Relaxed structures: amorphous SiO2/HfO2 with an oxide layer of 50% Al and 50% Mo

Each slab has the added oxide between SiO2 below and HfO2 above. Learned potentials melted, quenched and relaxed it. DFT then relaxed only its middle, for up to 12 steps.

A slab (Al4Hf24Mo4O114Si24), relaxed in r2SCAN:
170
Lattice="10.5 0 0 0 10.5 0 0 0 30" pbc="T T F"
O 0.493 5.216 5.294
O 2.573 7.153 5.482
O 10.473 7.84 5.737
O 10.097 2.412 5.897
Si 1.056 6.641 5.92
O 5.292 7.533 6.002
O 3.752 9.564 6.034
O 7.954 8.522 6.147
Si 0.107 3.94 6.286
Si 3.743 7.962 6.334
O 7.368 5.939 6.362
O 5.491 1.182 6.5
Si 6.806 7.455 6.617
O 10.063 10.273 6.624
Si 9.496 8.738 6.689
O 2.925 1.389 6.773
Si 4.159 0.345 6.926
O 8.011 1.134 7.034
Si 9.605 1.288 7.006
O 1.523 3.655 6.99
O 6.892 3.44 7.154
O 9.396 4.462 7.224
Si 6.64 1.864 7.431
Si 7.82 4.749 7.387
O 1.114 6.364 7.512
Si 2.595 2.684 7.663
O 3.295 7.754 7.898
O 3.906 3.559 7.983
O 6.683 7.696 8.229
O 9.544 8.254 8.25
O 10.08 1.79 8.5
O 5.128 5.672 8.451
O 4.412 10.347 8.462
Si 2.109 6.927 8.644
O 7.615 5.301 8.906
O 6.284 1.548 8.997
O 2.072 2.208 9.1
Si 4.027 4.717 9.104
Si 6.416 6.373 9.114
O 2.713 5.626 9.386
Si 5.266 0.473 9.694
Si 0.594 2.181 9.71
O 1.215 7.813 9.666
Si 10.093 8.031 9.756
O 0.371 3.606 10.493
O 4.445 4.111 10.532
O 9.415 6.751 10.519
O 6.099 6.706 10.62
O 6.031 9.843 10.585
O 4.245 1.203 10.714
O 9.713 9.291 10.701
O 0.648 1.043 10.837
Si 0.807 4.037 12.023
Si 4.011 4.257 12.088
Si 9.246 6.442 12.119
O 2.383 4.516 12.176
Si 6.157 6.551 12.217
Si 6.244 9.619 12.201
Si 4.072 1.242 12.324
Si 9.381 9.397 12.298
Si 0.955 1.098 12.423
O 10.288 5.231 12.498
O 7.697 6.067 12.54
O 7.832 9.876 12.496
O 2.542 0.795 12.728
O 4.983 5.474 12.674
O 5.885 8.094 12.695
O 4.303 2.803 12.793
O 5.208 0.199 12.909
O 0.655 2.646 12.9
O 9.577 7.868 12.879
O 10.431 10.453 13.005
O 1.96 6.898 14.158
O 8.432 3.467 14.47
O 8.008 10.127 15.382
Mo 2.587 6.733 15.703
O 6.8 5.225 15.788
O 3.837 5.46 15.762
O 6.161 7.94 15.843
Mo 8.489 4.163 15.986
O 3.35 8.259 16.247
O 10.422 8.92 16.323
O 4.737 10.494 16.261
O 10.025 1.159 16.371
O 8.99 6.157 16.407
O 10.239 3.819 16.47
Al 7.315 6.89 16.546
O 5.005 2.792 16.645
Al 4.991 8.748 16.738
Mo 9.088 10.167 16.651
O 1.248 6.381 16.915
O 2.537 1.912 16.965
Hf 5.259 4.757 17.129
Al 10.09 7.376 17.139
O 7.66 3.109 17.189
Mo 4.222 1.319 17.29
O 8.356 8.279 17.533
Hf 0.608 2.41 17.61
O 6.446 6.235 18.005
O 8.068 0.245 18.258
O 3.622 4.923 18.451
O 5.355 8.633 18.503
O 3.392 0.265 18.693
O 0.65 0.415 18.731
O 5.596 1.273 18.691
O 0.324 7.653 18.808
O 9.565 2.366 18.882
O 0.966 4.092 18.905
O 5.906 4.035 19.02
O 2.932 7.702 18.976
Hf 1.923 5.892 19.149
Hf 7.362 2.526 19.248
Hf 7.266 9.056 19.175
Hf 1.937 9.44 19.295
Al 7.029 5.689 19.565
O 8.263 4.466 19.726
O 8 7.179 19.901
Hf 9.881 0.764 20.394
O 3.399 2.474 20.367
Hf 10.053 3.848 20.418
Hf 4.396 4.178 20.426
Hf 4.438 7.787 20.418
Hf 4.482 0.843 20.464
O 8.75 9.515 20.497
Hf 9.787 7.73 20.551
O 3.193 5.876 20.75
O 0.396 5.859 20.786
O 5.807 5.966 20.828
O 5.968 9.297 20.849
O 3.357 9.478 20.787
O 8.473 2.117 20.9
O 5.916 2.353 20.932
O 0.708 9.327 20.904
O 0.672 2.259 20.999
O 4.747 0.613 22.571
O 9.998 0.61 22.567
O 4.747 4.117 22.573
O 9.999 4.112 22.563
O 4.747 7.613 22.574
O 9.996 7.611 22.564
O 2.027 0.61 22.771
O 7.277 0.609 22.758
O 2.028 4.109 22.767
O 7.277 4.11 22.759
O 2.027 7.612 22.769
O 7.274 7.607 22.765
Hf 6.162 2.359 23.049
Hf 0.915 5.86 23.049
Hf 0.914 2.359 23.053
Hf 6.16 5.857 23.056
Hf 0.913 9.359 23.052
Hf 6.162 9.36 23.051
Hf 8.748 0.607 24.149
Hf 8.75 4.107 24.148
Hf 3.501 0.61 24.159
Hf 3.5 4.109 24.16
Hf 3.5 7.61 24.161
Hf 8.751 7.606 24.15
O 4.797 2.363 24.525
O 10.045 2.362 24.523
O 4.797 5.86 24.535
O 10.046 5.857 24.52
O 4.799 9.362 24.53
O 10.046 9.356 24.523
O 2.355 2.36 24.584
O 7.604 2.357 24.572
O 2.354 5.86 24.58
O 7.605 5.855 24.578
O 2.356 9.36 24.584
O 7.605 9.361 24.573

A slab (Al4Hf24Mo4O114Si24), relaxed in r2SCAN:
170
Lattice="10.5 0 0 0 10.5 0 0 0 29" pbc="T T F"
O 1.396 0.926 5.013
O 4.021 1.155 5.054
O 2.792 8.955 5.059
O 6.609 2.054 5.208
O 0.823 3.657 5.318
Si 2.76 0.124 5.473
O 9.337 1.757 5.46
O 4.261 6.503 5.51
O 4.731 3.863 5.583
Si 0.438 2.083 5.703
Si 5.057 2.26 5.741
O 1.676 6.366 5.907
Si 2.963 7.455 5.89
O 9.622 5.495 6.119
Si 7.914 2.068 6.213
Si 0.707 5.04 6.256
Si 5.08 5.308 6.308
O 6.716 5.609 6.321
O 8.079 3.522 6.917
Si 8.201 5.135 6.889
O 2.84 0.066 7.092
O 0.707 1.94 7.285
O 7.493 1.018 7.404
O 5.08 1.998 7.354
O 3.342 8.028 7.367
O 5.368 9.921 7.667
O 1.086 4.467 7.769
O 4.499 5.243 7.837
Si 3.788 9.513 7.86
Si 6.01 0.874 8.083
O 8.447 5.785 8.347
Si 0.792 3.009 8.488
O 9.801 2.903 9.176
Si 4.936 5.827 9.327
O 6.277 6.761 9.283
O 8.499 8.291 9.397
O 3.295 9.584 9.392
Si 7.891 6.781 9.463
O 6.026 0.992 9.667
O 1.856 2.691 9.657
O 0.581 8.926 9.688
O 9.324 0.343 9.801
O 3.778 6.727 10.005
Si 9.56 9.281 10.147
Si 1.985 9.465 10.338
Si 9.4 1.872 10.367
O 5.211 4.653 10.43
O 8.451 6.078 10.808
O 1.697 0.395 10.961
O 7.962 2.142 11.031
Si 6.55 1.369 11.141
Si 1.604 1.993 11.13
Si 3.701 7.483 11.442
O 0.018 2.155 11.51
O 2.368 8.383 11.472
O 5.071 8.327 11.704
O 5.577 2.501 11.757
O 9.343 9.131 11.755
Si 5.555 4.108 11.913
O 6.588 0.034 12.076
O 2.605 2.539 12.228
O 4.039 0.115 12.42
Si 8.123 5.829 12.354
O 6.929 4.771 12.467
Si 5.286 9.661 12.619
O 3.526 6.449 12.658
O 7.798 7.29 12.982
O 4.529 4.337 13.168
O 9.457 5.343 13.174
Si 8.914 8.478 13.156
Al 3.582 1.542 13.257
O 10.3 7.776 13.742
Si 0.011 6.217 14.041
O 5.112 2.026 14.173
O 1.464 5.554 14.159
O 5.438 9.225 14.193
O 7.861 2.666 14.341
Mo 3.805 5.645 14.341
O 8.31 9.422 14.279
O 0.269 3.141 14.362
O 2.736 1.085 14.685
O 3.564 7.282 15.047
Mo 9.462 2.239 15.223
O 5.456 5.697 15.211
O 10.463 0.723 15.357
Mo 6.369 1.915 15.377
Al 4.359 8.817 15.535
O 3.098 4.487 15.594
O 10.178 6.033 15.728
Hf 1.108 4.255 15.892
O 8.046 0.97 15.977
Hf 7.412 9.518 16.049
O 5.762 0.37 16.127
Hf 1.757 0.582 16.214
O 2.913 9.373 16.387
O 6.069 3.168 16.538
O 9.669 3.24 16.626
O 9.677 9.038 16.581
O 7.888 7.196 16.688
O 5.716 8.342 16.68
O 1.834 2.521 16.886
Mo 9.68 7.396 17.037
Hf 5.79 6.247 17.094
O 0.914 7.407 17.833
O 1.256 4.793 17.938
O 7.225 5.019 18
O 3.992 7.112 17.963
O 7.448 9.73 18.141
O 4.533 4.719 18.235
O 1.306 10.355 18.177
O 4.388 2.152 18.311
Hf 2.58 8.701 18.399
Hf 2.76 3.324 18.494
O 4.388 9.708 18.546
O 7.945 2.212 18.629
Hf 6.203 3.201 18.682
Al 5.963 8.887 18.694
O 9.326 6.985 18.884
O 6.186 7.16 19.236
Hf 0.812 5.945 19.542
Hf 7.825 0.593 19.691
O 2.262 1.849 19.746
Hf 7.838 5.811 19.727
Hf 4.167 6.082 19.722
Hf 4.268 0.763 19.802
Al 1.034 0.436 19.921
O 2.427 7.195 19.917
O 6.015 1.784 20.135
O 2.606 4.671 20.137
O 9.749 10.463 20.121
O 9.618 4.863 20.204
O 6.144 4.641 20.261
O 6.134 9.797 20.269
O 2.517 9.861 20.266
O 0.848 0.625 21.863
O 4.358 0.625 21.865
O 7.848 0.626 21.866
O 0.852 5.877 21.863
O 4.356 5.874 21.864
O 7.85 5.876 21.864
O 0.852 3.345 22.052
O 4.354 3.344 22.054
O 7.856 3.346 22.056
O 0.848 8.597 22.066
O 4.352 8.596 22.063
O 7.846 8.595 22.065
Hf 2.604 4.46 22.341
Hf 6.105 4.462 22.341
Hf 9.604 4.46 22.342
Hf 2.6 9.707 22.347
Hf 9.597 9.709 22.349
Hf 6.1 9.712 22.352
Hf 0.85 1.873 23.446
Hf 4.352 1.873 23.448
Hf 7.852 1.874 23.45
Hf 0.849 7.119 23.452
Hf 4.351 7.12 23.452
Hf 7.847 7.12 23.453
O 2.6 0.574 23.819
O 6.101 0.577 23.829
O 9.598 0.574 23.822
O 2.6 5.82 23.819
O 6.101 5.822 23.823
O 9.601 5.822 23.821
O 2.601 3.015 23.866
O 6.103 3.02 23.867
O 9.605 3.018 23.872
O 2.6 8.263 23.875
O 6.097 8.267 23.881
O 9.596 8.264 23.877

A slab (Al4Hf24Mo4O114Si24), relaxed in r2SCAN:
170
Lattice="10.5 0 0 0 10.5 0 0 0 30" pbc="T T F"
O 1.267 0.123 5.412
O 0.49 7.967 5.517
O 6.557 0.323 5.607
O 2.345 2.781 5.585
O 3.813 0.568 5.724
O 9.202 10.196 5.653
O 9.549 5.747 5.905
Si 2.338 1.19 6.042
O 5.148 8.707 6.013
Si 0.176 9.542 5.985
O 1.743 5.409 6.07
O 7.135 4.186 6.231
O 4.388 4.452 6.298
Si 0.481 6.482 6.303
O 7.004 6.656 6.326
Si 5.132 10.328 6.27
Si 2.765 4.144 6.44
Si 7.849 10.387 6.538
Si 8.097 5.47 6.606
Si 6.256 7.944 6.945
Si 5.749 4.013 7.121
O 7.51 8.94 7.209
O 1.971 1.234 7.626
O 0.181 9.492 7.599
O 5.652 2.505 7.675
O 7.8 0.941 7.799
O 5.297 0.058 7.896
O 0.517 6.892 7.877
O 2.685 3.723 8.01
O 8.501 5.274 8.181
O 5.387 7.601 8.275
Si 6.307 1.23 8.447
O 5.978 4.854 8.512
Si 0.326 8.301 8.667
Si 2.272 2.344 8.755
Si 7.359 5.171 9.323
O 9.359 8.112 9.405
O 1.024 2.762 9.684
O 3.631 8.717 9.69
O 3.368 1.681 9.76
Si 4.938 7.773 9.809
O 1.164 8.801 9.902
O 6.353 1.565 10.01
O 7.274 6.626 10.042
O 7.979 4.192 10.478
O 4.431 6.357 10.488
Si 8.629 7.374 10.618
O 2.125 4.903 10.841
O 5.843 8.68 10.805
Si 2.477 8.829 10.796
Si 1.334 3.5 11.107
O 9.551 6.18 11.235
Si 3.167 1.25 11.325
Si 3.157 6.01 11.457
O 2.541 10.266 11.544
Si 6.193 1.453 11.617
Si 9.089 4.672 11.6
O 10.379 3.733 11.731
O 2.467 7.476 11.715
O 8.172 8.331 11.837
O 7.089 0.193 12.042
O 4.631 1.25 12.005
O 2.214 2.411 11.964
Si 6.76 9.098 12.066
O 6.687 2.708 12.494
O 3.593 5.316 12.838
O 8.414 4.605 13.072
O 6.029 8.883 13.476
Si 7.082 3.835 13.57
O 5.956 4.977 13.697
O 1.456 4.068 14.191
Si 4.411 4.95 14.176
O 2.765 8.664 14.22
O 4.219 3.53 14.909
Al 6.255 9.853 14.881
O 7.482 3.243 15.048
O 8.05 9.944 15.098
O 3.985 6.167 15.209
O 5.579 0.937 15.298
Mo 2.797 7.587 15.506
O 2.386 1.734 15.661
Al 4.122 1.952 15.665
Mo 1.344 3.252 15.661
O 10.104 2.806 15.775
O 1.135 7.044 15.934
O 0.128 9.918 15.947
O 6.784 6.049 16.024
Al 8.796 3.981 16.078
O 6.01 8.714 16.239
Mo 9.078 9.854 16.558
Hf 6.637 2.205 16.939
O 1.693 4.496 16.889
O 9.688 5.217 16.898
O 3.365 8.505 16.875
O 8.323 1.003 17.135
Mo 6.571 7.276 17.141
O 8.483 8.147 17.135
O 4.631 2.056 17.392
O 7.646 3.88 17.422
Al 0.761 6.031 17.369
O 5.113 6.926 18.141
O 2.096 6.645 18.593
O 9.862 9.884 18.613
O 2.007 2.47 18.803
O 7.509 6.497 18.804
O 10.148 6.506 18.828
O 6.876 2.114 18.891
O 2.197 9.886 18.876
O 4.685 9.897 18.874
O 9.649 2.842 18.986
Hf 8.907 4.747 18.969
Hf 3.483 8.208 19.026
Hf 3.399 1.084 19.079
O 7.437 9.729 19.104
Hf 8.709 1.06 19.32
Hf 8.86 8.15 19.356
O 5.091 4.633 20.235
Hf 0.907 2.899 20.368
Hf 1.134 6.288 20.421
Hf 6.135 6.309 20.43
Hf 0.943 9.895 20.45
Hf 5.997 9.924 20.427
O 4.892 1.322 20.485
Hf 6.072 2.96 20.534
O 10.307 4.689 20.456
O 5.024 8 20.492
O 10.273 1.037 20.637
O 7.609 4.557 20.692
O 10.342 8.19 20.678
O 2.39 8.076 20.829
O 2.33 1.016 20.907
O 2.217 4.593 20.91
O 7.601 7.934 20.931
O 7.507 1.06 20.976
O 1.176 2.82 22.539
O 6.422 2.826 22.544
O 1.168 6.324 22.543
O 6.42 6.32 22.53
O 1.169 9.815 22.545
O 6.423 9.816 22.538
O 3.7 2.818 22.738
O 8.949 2.822 22.733
O 3.694 6.32 22.731
O 8.947 6.322 22.742
O 3.697 9.818 22.733
O 8.948 9.823 22.746
Hf 2.585 1.068 23.024
Hf 7.836 1.072 23.028
Hf 2.584 4.569 23.022
Hf 7.833 4.573 23.023
Hf 2.579 8.069 23.027
Hf 7.835 8.071 23.023
Hf 5.168 2.819 24.127
Hf 10.42 2.822 24.122
Hf 5.17 6.319 24.114
Hf 10.418 6.321 24.13
Hf 5.168 9.817 24.12
Hf 10.42 9.821 24.132
O 1.213 1.071 24.495
O 6.462 1.069 24.496
O 1.213 4.573 24.495
O 4.022 4.571 24.548
O 6.462 4.576 24.495
O 1.212 8.072 24.505
O 4.021 8.069 24.547
O 6.461 8.066 24.491
O 4.022 1.067 24.551
O 9.273 1.078 24.556
O 9.271 4.57 24.552
O 9.27 8.072 24.557

A slab (Al4Hf24Mo4O114Si24), relaxed in r2SCAN:
170
Lattice="10.5 0 0 0 10.5 0 0 0 30" pbc="T T F"
O 7.506 3.908 5.29
O 5.923 6.235 5.48
O 10.264 2.8 5.567
Si 8.931 3.667 6.076
O 4.933 3.802 6.123
Si 6.281 4.722 6.051
O 3.517 6.931 6.109
O 5.306 8.948 6.122
O 1.143 0.468 6.198
O 2.437 2.69 6.204
Si 5.055 7.336 6.345
O 4.754 1.205 6.415
O 9.44 5.187 6.386
Si 0.943 2.064 6.483
O 1.452 8.335 6.604
Si 3.985 2.627 6.752
O 1.377 5.684 6.929
Si 2.263 7.018 7.112
Si 4.836 10.209 7.08
Si 1.723 9.815 7.183
O 8.547 2.899 7.459
O 6.855 5.044 7.541
O 3.308 9.922 7.508
Si 10.419 5.594 7.607
O 5.298 7.05 7.933
O 0.447 2.175 8.053
O 3.798 2.827 8.357
O 10.167 6.987 8.384
O 5.816 10.239 8.386
Si 6.586 6.3 8.525
Si 9.658 3 8.638
O 7.691 7.498 8.59
O 1.031 9.946 8.604
O 2.628 7.058 8.692
O 10.247 4.505 8.79
Si 9.017 7.352 9.488
Si 6.113 0.391 9.879
O 9.354 8.857 9.927
Si 3.879 2.519 9.951
Si 0.34 9.495 9.993
O 5.252 1.728 10.081
O 9.505 2.435 10.06
O 6.388 5.725 10.051
Si 2.381 7.285 10.232
O 7.531 1.004 10.416
O 3.908 3.977 10.621
O 1.252 8.333 10.626
O 8.777 6.254 10.685
O 1.99 5.849 10.837
O 2.864 1.645 10.923
O 3.74 7.788 10.949
O 5.718 9.749 10.946
O 0.19 0.158 11.07
Si 8.324 2.261 11.101
O 7.619 3.715 11.238
Si 7.473 5.364 11.24
Si 2.96 4.818 11.598
O 1.828 3.853 12.287
O 9.207 1.869 12.403
Si 10.305 0.659 12.546
Si 2.914 1.288 12.534
O 4.03 5.699 12.503
Si 3.962 7.332 12.476
Si 5.417 9.797 12.536
O 3.979 0.066 12.751
O 7.125 5.757 12.767
O 5.19 8.239 13.04
O 1.338 1.06 13.086
O 6.704 10.476 13.254
O 2.618 7.638 13.371
O 9.415 10.137 13.481
O 3.409 2.459 13.584
Mo 1.708 3.578 14.154
Si 8.013 0.066 14.261
O 2.059 5.23 14.444
Al 6.678 5.496 14.426
O 0.079 3.186 14.603
O 5.595 4.212 14.754
O 8.214 1.582 14.853
Mo 2.634 7.331 15.221
O 4.736 0.878 15.584
O 7.523 9.78 15.604
Hf 4.57 2.892 15.702
O 4.142 6.756 15.699
O 2.616 9.081 15.667
O 2.486 2.961 15.769
O 7.197 6.339 15.823
O 10.424 10.498 16.07
O 9.416 7.828 16.19
O 1.391 6.62 16.258
Mo 9.293 2.281 16.355
Al 3.522 10.373 16.445
O 8.62 3.826 16.518
Hf 6.454 0.444 16.853
O 6.089 2.478 17.046
Mo 10.075 9.169 17.133
O 0.344 2.401 17.229
O 4.839 9.551 17.245
O 2.599 0.909 17.525
O 8.355 1.255 17.465
Hf 7.959 6.85 17.542
Al 2.083 2.857 17.563
O 3.916 3.557 17.698
O 0.937 8.297 17.896
Al 1.07 6.34 17.996
O 1.583 4.58 18.072
O 8.679 8.78 18.385
O 9.801 6.112 18.472
Hf 5.745 3.781 18.621
O 7.001 5.304 18.626
O 6.354 7.623 18.714
O 6.459 0 18.829
O 10.434 10.482 18.876
Hf 5.025 9.062 19.203
O 2.387 6.525 19.306
O 2.979 9.317 19.34
Hf 1.76 0.502 19.378
O 2.142 2.493 19.489
Hf 2.594 4.509 19.807
O 6.446 2.666 19.985
O 4.671 4.803 20.224
Hf 9.631 9.121 20.267
Hf 6.438 6.41 20.419
Hf 9.705 5.882 20.529
Hf 6.563 0.874 20.617
O 8.284 7.446 20.55
O 0.436 7.557 20.634
O 4.604 7.595 20.659
Hf 2.477 7.962 20.738
O 4.896 10.319 20.903
O 0.988 4.837 20.969
O 7.981 4.989 21.039
O 1.153 9.873 21.031
O 8.173 10.256 21.039
O 2.825 6.245 22.641
O 6.322 6.249 22.64
O 9.829 6.245 22.644
O 2.826 0.997 22.657
O 6.327 1.001 22.657
O 9.827 0.996 22.658
O 2.826 3.715 22.841
O 6.327 3.72 22.844
O 9.83 3.715 22.839
O 2.825 8.97 22.848
O 9.825 8.97 22.848
O 6.327 8.974 22.851
Hf 1.078 4.832 23.123
Hf 4.576 4.831 23.122
Hf 8.079 4.832 23.12
Hf 1.076 10.084 23.14
Hf 4.576 10.084 23.139
Hf 8.077 10.085 23.141
Hf 2.826 2.247 24.239
Hf 6.328 2.249 24.238
Hf 9.829 2.25 24.238
Hf 2.825 7.491 24.23
Hf 6.325 7.492 24.23
Hf 9.826 7.493 24.231
O 4.577 0.95 24.614
O 1.079 0.95 24.615
O 8.077 0.952 24.616
O 1.079 6.196 24.599
O 4.574 6.195 24.598
O 8.074 6.197 24.594
O 1.076 3.394 24.657
O 4.575 3.393 24.655
O 8.08 3.394 24.654
O 1.074 8.637 24.661
O 4.574 8.636 24.659
O 8.077 8.638 24.663

A slab (Al4Hf24Mo4O114Si24), relaxed in r2SCAN:
170
Lattice="10.5 0 0 0 10.5 0 0 0 30" pbc="T T F"
O 0.204 5.249 5.418
O 2.096 7.242 5.551
O 9.776 2.42 5.672
O 7.091 1.838 5.818
O 10 7.893 5.773
O 7.37 8.236 5.756
O 4.869 7.239 5.887
O 8.949 10.359 5.881
Si 0.604 6.722 6.038
Si 8.625 1.405 6.304
Si 10.411 3.842 6.254
O 4.255 3.054 6.423
Si 3.409 7.758 6.395
Si 8.78 8.806 6.354
O 3.461 9.398 6.42
Si 6.324 7.329 6.608
Si 5.748 2.313 6.705
O 1.421 3.504 6.837
O 7.015 5.874 6.798
O 5.224 0.851 7.227
O 9.135 4.276 7.167
Si 2.862 2.906 7.344
O 2.651 1.291 7.413
Si 3.783 0.12 7.451
O 6.499 3.457 7.577
Si 7.624 4.631 7.621
O 0.657 6.54 7.655
O 8.755 1.414 7.947
O 3.221 7.095 7.874
O 8.639 8.682 8.003
O 6.136 8.044 8.072
Si 1.826 6.92 8.697
O 3.176 3.6 8.802
O 3.758 9.966 8.912
Si 7.291 8.768 8.962
O 7.843 4.937 9.185
O 7.026 10.352 9.21
Si 8.323 0.801 9.362
O 1.741 8.314 9.522
O 1.773 5.665 9.704
O 9.52 10.302 9.79
Si 2.634 9.591 9.973
Si 2.959 4.625 10.089
O 7.556 7.602 10.111
O 1.582 0.304 10.191
O 4.244 5.535 10.354
Si 7.792 5.994 10.461
O 8.019 1.829 10.558
Si 0.16 10.486 10.878
O 6.713 5.275 11.399
O 3.45 9.419 11.369
O 2.518 3.95 11.553
O 8.982 6.065 11.65
O 0.326 9.065 11.675
O 10.182 1.182 11.841
Al 5.151 5.783 11.791
O 6.817 9.822 11.862
Si 8.775 2.027 11.99
O 9.11 3.591 12.059
O 5.574 7.456 12.417
Si 8.798 4.948 12.836
Si 3.191 9.789 12.913
O 2.261 0.62 13.088
Si 2.879 4.437 13.084
O 4.35 5.049 13.116
Mo 6.199 8.932 13.126
Si 0.693 8.685 13.179
O 8.006 1.654 13.349
O 2.269 8.585 13.512
O 1.844 5.522 13.722
O 4.639 9.818 13.654
O 10.455 7.429 13.805
O 7.49 4.815 13.905
O 0.039 9.981 13.999
O 9.857 5.009 14.083
Si 1.079 0.921 14.191
O 0.139 2.199 14.218
O 2.931 3.182 14.185
O 7.625 8.692 14.237
Si 0.528 6.031 14.515
Al 9.062 9.356 15.003
Hf 8.828 2.219 15.139
O 5.097 1.53 15.19
O 5.877 6.528 15.231
O 1.669 0.69 15.646
Mo 4.065 2.781 15.62
Mo 6.79 5.158 15.607
O 8.723 0.371 15.729
O 5.126 4.188 16.002
O 0.655 6.299 16.077
O 7.59 3.251 16.332
O 9.939 8.803 16.371
O 4.481 8.984 16.58
O 7.842 5.868 16.814
Hf 0.274 0.241 17.049
O 9.825 2.098 17.063
O 3.267 2.369 17.122
O 1.73 8.914 17.198
Al 0.321 7.548 17.29
O 3.598 6.485 17.508
Mo 3.39 8.267 17.641
Hf 8.314 2.578 18.362
O 9.377 4.321 18.634
O 9.433 7.584 18.607
O 9.611 10.41 18.647
O 1.422 0.765 18.656
O 1.348 7.026 18.73
O 6.903 4.151 18.85
O 1.527 3.948 18.922
O 6.845 7.647 18.925
O 7.164 0.75 18.996
Hf 8.133 5.888 19.055
Hf 2.834 2.12 19.206
Hf 2.72 5.523 19.212
Hf 8.015 9.357 19.247
O 4.008 3.8 19.325
O 4.014 8.569 19.318
O 4.298 1.051 19.834
O 9.502 2.245 20.095
Hf 0.203 0.454 20.35
Hf 0.068 4.016 20.296
Al 5.912 0.778 20.428
Hf 5.626 4.171 20.38
O 4.311 5.997 20.377
Hf 0.194 7.571 20.392
Hf 5.477 7.614 20.398
O 9.48 5.861 20.586
O 1.526 2.224 20.849
O 6.799 5.899 20.797
O 9.261 9.21 20.761
O 1.35 9.293 20.807
O 6.474 9.5 20.77
O 6.516 2.402 20.909
O 1.534 5.8 20.873
O 0.293 0.602 22.496
O 5.541 0.6 22.497
O 0.292 4.1 22.494
O 5.541 4.101 22.499
O 0.291 7.606 22.495
O 5.542 7.6 22.495
O 2.82 0.605 22.691
O 8.07 0.598 22.696
O 2.82 4.104 22.693
O 8.068 4.097 22.693
O 2.819 7.606 22.688
O 8.069 7.602 22.694
Hf 6.954 2.348 22.982
Hf 1.706 2.354 22.979
Hf 6.955 5.849 22.981
Hf 1.706 5.855 22.976
Hf 1.703 9.355 22.977
Hf 6.955 9.35 22.982
Hf 4.289 0.602 24.082
Hf 9.543 0.6 24.084
Hf 4.292 4.103 24.084
Hf 9.542 4.099 24.08
Hf 4.289 7.603 24.079
Hf 9.542 7.602 24.082
O 0.338 5.854 24.449
O 5.58 9.35 24.45
O 0.337 2.353 24.452
O 3.144 2.354 24.508
O 5.586 2.35 24.456
O 8.395 2.351 24.509
O 8.397 5.849 24.504
O 3.146 5.855 24.503
O 5.588 5.854 24.455
O 0.333 9.355 24.452
O 3.139 9.354 24.507
O 8.391 9.351 24.515
